Relaxed structures from a DFT study of an O vacancy holding one H in amorphous In-Sn-Zn oxide (In:Sn:Zn = 3:1:2)

They can include metastable forms and reference structures, such as a clean host or a free molecule. Learned potentials proposed many of the starting structures, and made any amorphous part.

A periodic cell (HIn30O84Sn10Zn20, charge +1), relaxed in r2SCAN:
145
Lattice="12.2777 0 0 0 12.2777 0 0 0 12.2777" pbc="T T T"
Zn 2.399 5.992 0.078
In 11.775 10.233 0.076
O 10.536 2.615 0.193
O 4.38 6.367 0.156
O 4.334 12.013 0.248
O 8.807 4.636 0.267
Zn 5.348 4.703 0.386
O 7.889 1.257 0.495
O 2.268 4.189 0.568
O 4.294 9.142 0.632
O 11.12 12.14 0.837
O 4.662 2.976 0.94
O 1.621 10.5 0.871
O 6.889 9.969 0.969
O 1.591 7.39 1.192
O 9.611 7.12 1.329
Zn 5.369 7.579 1.308
O 11.809 5.003 1.425
Sn 11.748 7.082 1.422
H 6.978 7.319 1.428
Zn 7.532 11.868 1.394
O 2.449 0.954 1.589
In 8.834 9.029 1.587
In 9.141 2.426 1.806
O 11.536 9.086 1.866
In 0.36 1.41 2.092
O 6.323 4.789 2.1
In 8.295 5.689 2.068
Zn 5.952 2.778 2.386
In 2.934 3.492 2.39
Zn 4.131 0.574 2.483
O 8.901 10.929 2.492
In 5.394 10.132 2.564
O 6.009 12.217 2.61
Zn 2.752 7.364 2.829
Zn 10.641 11.701 2.768
In 1.838 10.511 2.963
O 9.553 4.171 3.07
O 4.605 8.113 3.132
O 10.532 1.447 3.156
O 3.423 5.458 3.226
O 0.369 11.922 3.196
O 7.536 2.272 3.271
O 1.02 3.023 3.32
O 11.787 6.714 3.431
O 4.284 2.361 3.524
In 11.606 4.577 3.506
O 3.718 11.158 3.523
Zn 5.549 5.481 3.765
O 9.331 8.442 3.759
O 1.611 8.646 3.907
O 7.639 5.853 4.143
In 11.498 8.696 4.071
Zn 6.834 0.611 4.269
O 6.633 9.733 4.264
Zn 7.943 3.852 4.483
In 8.648 10.273 4.663
O 10.817 10.646 4.67
Zn 3.071 5.756 5.093
In 9.874 1.336 5.248
In 5.4 8.446 5.209
Zn 0.068 11.77 5.157
O 8.352 12.209 5.231
In 8.812 7.102 5.283
O 5.957 4.021 5.375
O 0.027 4.497 5.439
O 5.028 6.45 5.496
O 1.651 10.826 5.526
In 4.46 2.549 5.646
O 5.427 0.61 5.659
In 1.187 2.801 5.662
In 3.595 11.688 5.656
O 11.942 1.245 5.874
O 8.507 2.744 5.925
O 2.707 1.33 5.992
Sn 1.846 8.857 6.046
O 3.804 9.49 6.033
O 3.007 4.114 6.108
O 12.142 8.529 6.139
O 2.037 6.837 6.252
Zn 0.075 6.23 6.403
O 10.425 6.545 6.391
O 8.823 8.962 6.47
Sn 6.062 5.352 6.889
O 7.665 6.526 7.072
O 5.843 8.776 7.341
O 9.83 0.985 7.511
In 10.653 9.134 7.53
Zn 5.818 0.545 7.607
O 10.081 3.983 7.748
O 4.622 2.236 7.899
Sn 8.568 2.644 7.937
O 1.283 2.962 7.92
O 4.331 11.563 7.866
In 11.845 0.606 7.972
In 2.459 4.911 8.029
O 2.265 9.132 8.128
O 6.964 4.042 8.197
Sn 4.231 9.608 8.215
In 2.789 1.395 8.343
O 4.59 5.62 8.327
In 9.712 6.023 8.254
In 7.6 8.408 8.282
O 11.508 10.809 8.299
Zn 8.908 11.802 8.333
O 1.484 12.188 8.278
O 0.554 5.716 8.403
O 7.435 0.901 8.514
In 11.806 3.825 8.904
O 8.747 10.015 8.937
O 10.894 7.691 9.029
In 5.211 3.55 9.435
In 1.085 10.457 9.385
O 11.656 1.844 9.645
O 8.315 6.976 9.76
O 3.134 4.045 9.93
O 5.037 8.778 9.936
O 8.52 2.822 10.006
Zn 0.413 7.091 9.974
O 10.133 4.987 10.139
In 4.544 6.685 10.303
O 9.501 0.134 10.539
In 8.044 4.847 10.587
O 2.451 7.026 10.633
Sn 7.667 1.128 10.735
O 2.889 1.416 10.702
O 5.893 2.038 10.659
O 2.939 10.605 10.671
O 0.302 4.227 10.843
O 5.979 5.053 10.788
Zn 9.97 7.75 10.803
Zn 8.684 10.571 10.835
O 6.936 11.466 10.826
O 0.508 8.992 10.866
O 0.382 11.75 11.007
Sn 1.869 3.095 11.264
Sn 11.207 0.99 11.398
In 5.305 10.385 11.554
O 11.472 6.696 11.691
In 2.415 8.847 11.909
O 9.764 9.412 11.88
Zn 4.721 1.51 12.002
Sn 10.873 4.6 11.981
Sn 2.283 12.142 12.024
O 0.714 1.725 12.255

A periodic cell (HIn30O84Sn10Zn20, charge +1), relaxed in HSE06:
145
Lattice="12.2777 0 0 0 12.2777 0 0 0 12.2777" pbc="T T T"
O 0.661 1.854 0.053
Zn 2.422 6.007 0.086
In 11.803 10.259 0.058
O 10.454 2.649 0.201
O 8.81 4.745 0.213
O 4.41 6.347 0.153
O 4.404 11.974 0.19
Zn 5.369 4.68 0.402
O 7.844 1.284 0.53
O 2.321 4.201 0.578
O 4.321 9.13 0.576
O 1.655 10.453 0.862
O 11.214 12.175 0.907
O 4.68 2.945 0.962
O 6.891 9.967 1.01
O 1.583 7.394 1.185
O 9.601 7.159 1.31
Zn 5.356 7.587 1.315
O 11.801 5.03 1.397
Sn 11.74 7.101 1.394
Zn 7.511 11.883 1.415
O 2.467 0.829 1.534
H 6.971 7.29 1.479
In 8.883 9.078 1.523
O 11.505 9.102 1.826
In 9.151 2.361 1.862
In 8.306 5.696 2.045
In 0.448 1.361 2.098
O 6.354 4.744 2.117
Zn 5.976 2.738 2.407
In 2.956 3.558 2.418
Zn 4.128 0.584 2.53
O 8.901 10.939 2.512
In 5.406 10.144 2.599
O 6.017 12.21 2.681
Zn 2.725 7.394 2.838
Zn 10.672 11.697 2.794
In 1.87 10.529 2.933
O 9.563 4.15 3.021
O 4.581 8.169 3.131
O 3.432 5.491 3.245
O 10.472 1.396 3.254
O 7.541 2.205 3.336
O 1.042 3.004 3.285
O 0.429 11.932 3.253
O 11.791 6.724 3.391
O 4.258 2.371 3.534
In 11.617 4.58 3.455
O 3.717 11.169 3.563
O 9.357 8.418 3.739
Zn 5.589 5.45 3.785
O 1.585 8.7 3.901
In 11.509 8.7 4.048
O 7.683 5.816 4.131
O 6.635 9.728 4.289
Zn 6.836 0.58 4.386
Zn 7.964 3.83 4.481
In 8.66 10.222 4.619
O 10.812 10.655 4.643
Zn 3.108 5.759 5.131
In 5.382 8.452 5.212
Zn 0.08 11.762 5.194
In 9.874 1.32 5.306
In 8.85 7.065 5.257
O 5.929 4.02 5.401
O 0.024 4.471 5.377
O 5.057 6.455 5.492
O 8.334 12.078 5.511
O 1.651 10.83 5.623
O 5.387 0.632 5.705
In 4.421 2.558 5.66
In 1.147 2.782 5.682
In 3.57 11.689 5.707
O 11.926 1.218 5.944
O 8.489 2.714 5.936
O 2.681 1.345 6.003
O 3.792 9.467 6.038
O 2.986 4.12 6.133
O 12.119 8.552 6.112
Sn 1.826 8.868 6.056
O 2.006 6.864 6.205
Zn 0.085 6.196 6.38
O 10.437 6.485 6.37
O 8.861 8.907 6.418
Sn 6.056 5.353 6.903
O 7.668 6.507 7.044
O 5.844 8.759 7.336
O 9.794 0.994 7.525
In 10.656 9.155 7.513
Zn 8.508 11.777 7.621
Zn 5.693 0.593 7.698
O 10.064 3.972 7.768
O 4.537 2.254 7.935
O 1.251 3.008 7.916
O 4.307 11.512 7.866
Sn 8.551 2.642 7.95
In 11.746 0.552 8.063
In 2.455 4.892 8.063
O 2.273 9.121 8.131
O 6.938 4.034 8.193
In 9.724 6.025 8.236
In 7.628 8.405 8.22
Sn 4.233 9.571 8.212
O 4.583 5.62 8.333
O 11.562 10.757 8.328
O 1.433 12.24 8.328
In 2.693 1.465 8.376
O 0.562 5.716 8.402
O 7.387 0.927 8.463
O 8.676 10.151 8.689
In 11.789 3.827 8.927
O 10.87 7.707 8.998
In 1.119 10.472 9.389
In 5.215 3.531 9.456
O 11.674 1.858 9.684
O 8.315 6.997 9.711
O 3.122 4.001 9.933
O 5.041 8.766 9.928
O 8.487 2.825 9.996
Zn 0.41 7.107 9.964
O 10.133 4.997 10.124
In 4.566 6.685 10.312
O 5.911 1.992 10.632
In 8.045 4.859 10.557
O 2.481 7.023 10.634
O 2.928 10.585 10.643
Zn 8.85 10.656 10.565
O 9.559 0.214 10.686
Sn 7.707 1.111 10.748
O 2.854 1.422 10.755
O 5.985 5.038 10.78
Zn 9.974 7.759 10.792
O 7.021 11.45 10.818
O 0.296 4.24 10.855
O 0.527 9.006 10.858
O 0.427 11.794 11.061
Sn 1.855 3.107 11.304
Sn 11.243 1.045 11.466
In 5.426 10.353 11.571
O 11.463 6.709 11.677
O 9.782 9.476 11.794
In 2.44 8.836 11.881
Zn 4.74 1.502 11.997
Sn 10.852 4.61 11.974
Sn 2.362 12.069 12.001

A periodic cell (HIn30O84Sn10Zn20, charge +1), relaxed in r2SCAN:
145
Lattice="12.2777 0 0 0 12.2777 0 0 0 12.2777" pbc="T T T"
Zn 2.41 6.026 0.08
O 4.36 6.508 0.132
In 11.8 10.237 0.077
O 4.198 12.188 0.084
O 10.629 2.624 0.189
Zn 5.291 4.856 0.362
O 7.969 1.444 0.493
O 2.196 4.218 0.536
O 8.803 4.386 0.6
O 4.326 9.378 0.588
O 1.678 10.596 0.811
O 11.099 12.124 0.759
O 4.69 3.125 0.942
Zn 5.402 7.755 1.068
O 1.611 7.45 1.202
O 9.64 6.998 1.311
Zn 7.609 11.997 1.287
O 6.901 8.864 1.429
O 11.777 4.969 1.504
Sn 11.826 7.052 1.481
O 2.474 1.142 1.684
In 8.991 8.949 1.68
In 9.161 2.545 1.832
O 11.497 9.063 1.875
O 6.343 5.102 2.043
In 0.293 1.517 2.131
In 8.414 5.665 2.284
Zn 5.942 3.056 2.438
In 2.913 3.475 2.354
O 8.811 10.92 2.384
Zn 4.205 0.594 2.46
O 6.061 12.112 2.463
In 5.504 10.038 2.635
Zn 10.575 11.724 2.69
Zn 2.749 7.382 2.828
In 1.863 10.556 2.955
O 10.534 1.469 3.106
O 4.668 7.973 3.126
O 0.356 11.955 3.081
O 3.352 5.466 3.159
O 7.491 2.372 3.255
O 9.587 4.167 3.296
O 1 3.09 3.373
O 3.778 11.168 3.43
O 4.338 2.389 3.489
Zn 5.433 5.998 3.501
O 11.804 6.732 3.489
In 11.621 4.616 3.624
O 9.352 8.446 3.837
O 1.588 8.672 3.852
In 11.507 8.742 4.094
Zn 6.808 0.666 4.151
O 7.634 5.929 4.248
O 6.573 9.776 4.452
O 10.769 10.719 4.543
Zn 7.88 3.872 4.588
In 8.611 10.318 4.672
Zn 0.039 11.809 5.049
O 8.362 0.025 5.083
Zn 3.08 5.758 5.053
In 9.889 1.393 5.219
In 5.332 8.425 5.335
O 5.046 6.378 5.435
In 8.762 7.183 5.432
O 1.623 10.867 5.37
O 6.071 3.889 5.51
O 5.472 0.62 5.596
In 4.482 2.552 5.626
In 1.214 2.813 5.637
O 12.219 4.484 5.592
In 3.618 11.689 5.578
O 11.946 1.263 5.837
O 2.728 1.327 5.941
O 3.749 9.568 5.911
O 8.687 2.867 5.995
O 2.984 4.091 6.004
Sn 1.835 8.897 6.001
O 12.111 8.604 6.145
O 2.002 6.855 6.175
Zn 0.021 6.283 6.474
O 8.693 9.086 6.525
O 10.366 6.724 6.633
Sn 6.118 5.324 6.869
O 7.638 6.567 7.212
O 9.842 1.017 7.507
O 5.485 8.476 7.456
Zn 5.848 0.532 7.566
In 10.576 9.024 7.619
O 4.233 11.668 7.74
In 11.865 0.572 7.911
O 4.657 2.217 7.907
O 1.367 2.937 7.885
In 2.5 4.919 7.939
Sn 8.588 2.641 7.989
O 2.192 9.165 8.033
O 10.023 4.093 8.066
O 4.604 5.399 8.208
O 1.474 12.144 8.238
In 2.846 1.296 8.266
O 7.058 4.013 8.282
In 7.301 8.829 8.328
O 11.447 10.785 8.276
O 0.601 5.713 8.385
In 9.466 6.075 8.441
Sn 4.128 9.756 8.404
Zn 9.077 11.825 8.434
O 7.436 0.812 8.611
In 11.912 3.799 8.749
O 8.819 10.06 8.995
O 10.821 7.626 9.188
In 1.035 10.431 9.34
In 5.192 3.592 9.402
O 5.825 9.963 9.538
O 11.72 1.825 9.591
O 8.095 7.472 9.83
O 3.108 4.152 9.932
Zn 0.408 7.079 9.999
O 8.743 2.639 10.073
In 4.481 6.823 10.135
H 7.355 6.967 10.202
O 3.174 10.278 10.307
O 9.554 0.052 10.533
O 9.628 5.399 10.543
O 2.86 1.516 10.667
O 6.037 2.154 10.714
O 2.333 7.038 10.669
Sn 7.72 1.035 10.788
O 0.144 4.222 10.761
O 6.03 5.054 10.81
O 0.512 9.052 10.881
Zn 8.742 10.474 10.89
In 7.911 4.29 10.979
Zn 9.96 7.608 10.994
O 0.488 11.794 10.98
Sn 1.813 3.2 11.176
Sn 11.22 1.011 11.351
In 5.163 10.601 11.383
O 7.136 11.457 11.591
O 11.599 6.653 11.766
Zn 4.687 1.704 11.948
In 2.445 8.876 11.877
Sn 10.851 4.634 12.032
O 9.811 9.338 11.954
Sn 2.16 0.119 12.134
O 0.745 1.75 12.264

A periodic cell (HIn30O84Sn10Zn20, charge +1), relaxed in HSE06:
145
Lattice="12.2777 0 0 0 12.2777 0 0 0 12.2777" pbc="T T T"
O 0.715 1.748 0.029
O 10.598 2.633 0.15
Zn 2.438 6.028 0.092
O 4.385 6.483 0.137
In 11.796 10.229 0.073
O 4.168 12.17 0.074
Zn 5.323 4.842 0.371
O 7.958 1.461 0.491
O 4.311 9.368 0.54
O 2.206 4.212 0.551
O 8.829 4.407 0.606
O 11.062 12.091 0.729
O 1.673 10.593 0.81
O 4.698 3.116 0.958
Zn 5.382 7.777 1.062
O 1.604 7.444 1.202
O 9.636 7.004 1.346
Zn 7.597 12.004 1.282
O 6.889 8.882 1.441
O 11.784 4.978 1.498
Sn 11.824 7.057 1.476
O 2.476 1.136 1.683
In 8.978 8.946 1.678
In 9.171 2.548 1.823
O 11.493 9.053 1.856
O 6.361 5.108 2.069
In 0.32 1.526 2.164
In 8.434 5.655 2.306
In 2.927 3.499 2.37
O 8.801 10.909 2.37
Zn 4.203 0.598 2.474
Zn 5.946 3.067 2.461
O 6.059 12.107 2.474
In 5.525 10.041 2.661
Zn 10.564 11.729 2.668
Zn 2.726 7.395 2.841
In 1.873 10.573 2.943
O 10.546 1.47 3.092
O 4.66 7.987 3.125
O 0.368 11.958 3.06
O 3.344 5.478 3.194
O 7.507 2.376 3.254
O 9.618 4.153 3.275
O 1.019 3.097 3.375
O 3.782 11.166 3.427
O 4.329 2.403 3.498
Zn 5.402 6.009 3.493
O 11.808 6.737 3.474
In 11.632 4.627 3.611
O 9.356 8.447 3.85
O 1.564 8.713 3.833
In 11.505 8.744 4.077
Zn 6.818 0.67 4.162
O 7.692 5.91 4.268
O 6.591 9.754 4.46
O 10.768 10.722 4.499
Zn 7.888 3.868 4.6
In 8.624 10.308 4.67
Zn 0.033 11.801 5.027
O 8.385 0.014 5.066
Zn 3.099 5.762 5.11
In 9.893 1.388 5.216
In 5.323 8.434 5.339
O 5.069 6.392 5.445
In 8.784 7.183 5.446
O 1.631 10.891 5.367
O 6.052 3.891 5.505
O 5.459 0.63 5.593
In 4.471 2.555 5.631
In 1.202 2.805 5.645
O 12.217 4.463 5.567
In 3.616 11.69 5.575
O 11.936 1.247 5.842
O 2.724 1.333 5.936
O 3.734 9.564 5.867
O 8.707 2.859 5.999
O 2.966 4.085 6.033
Sn 1.818 8.928 5.984
O 1.955 6.906 6.111
O 12.094 8.675 6.124
Zn 0.046 6.25 6.471
O 8.716 9.079 6.539
O 10.391 6.717 6.63
Sn 6.122 5.308 6.869
O 7.648 6.535 7.197
O 5.506 8.552 7.436
O 9.844 1.024 7.514
Zn 5.827 0.544 7.574
In 10.592 9.033 7.619
O 4.217 11.663 7.721
In 11.852 0.567 7.924
O 4.626 2.217 7.914
O 1.34 2.907 7.887
Sn 8.589 2.638 7.987
In 2.52 4.831 7.997
O 2.202 9.201 8.007
O 10.025 4.088 8.093
O 7.049 3.982 8.245
O 4.611 5.346 8.195
In 2.833 1.293 8.254
In 7.3 8.857 8.341
O 11.46 10.782 8.289
O 1.458 12.165 8.263
O 0.637 5.668 8.383
In 9.482 6.077 8.423
Sn 4.128 9.769 8.406
Zn 9.052 11.847 8.449
O 7.435 0.828 8.594
In 11.909 3.782 8.774
O 8.813 10.074 9.001
O 10.838 7.62 9.167
In 1.048 10.443 9.344
In 5.221 3.576 9.408
O 5.816 10.009 9.526
O 11.698 1.813 9.604
O 8.103 7.459 9.785
O 3.11 4.087 9.95
Zn 0.428 7.067 10.001
O 8.688 2.647 10.065
H 7.359 6.96 10.146
In 4.506 6.889 10.151
O 3.168 10.264 10.283
O 9.531 0.079 10.541
O 9.661 5.397 10.537
O 2.814 1.506 10.709
O 5.97 2.052 10.666
O 2.334 7.042 10.686
Sn 7.696 1.044 10.794
O 0.153 4.202 10.776
O 6.073 4.983 10.827
O 0.512 9.07 10.877
Zn 8.746 10.497 10.899
In 7.962 4.312 10.992
Zn 9.984 7.623 10.97
O 0.492 11.802 10.997
Sn 1.808 3.185 11.214
Sn 11.213 1.006 11.363
In 5.147 10.613 11.371
O 7.122 11.471 11.589
O 11.592 6.652 11.774
In 2.434 8.878 11.866
O 9.8 9.331 11.949
Zn 4.656 1.698 11.959
Sn 10.864 4.638 12.038
Sn 2.14 0.117 12.156
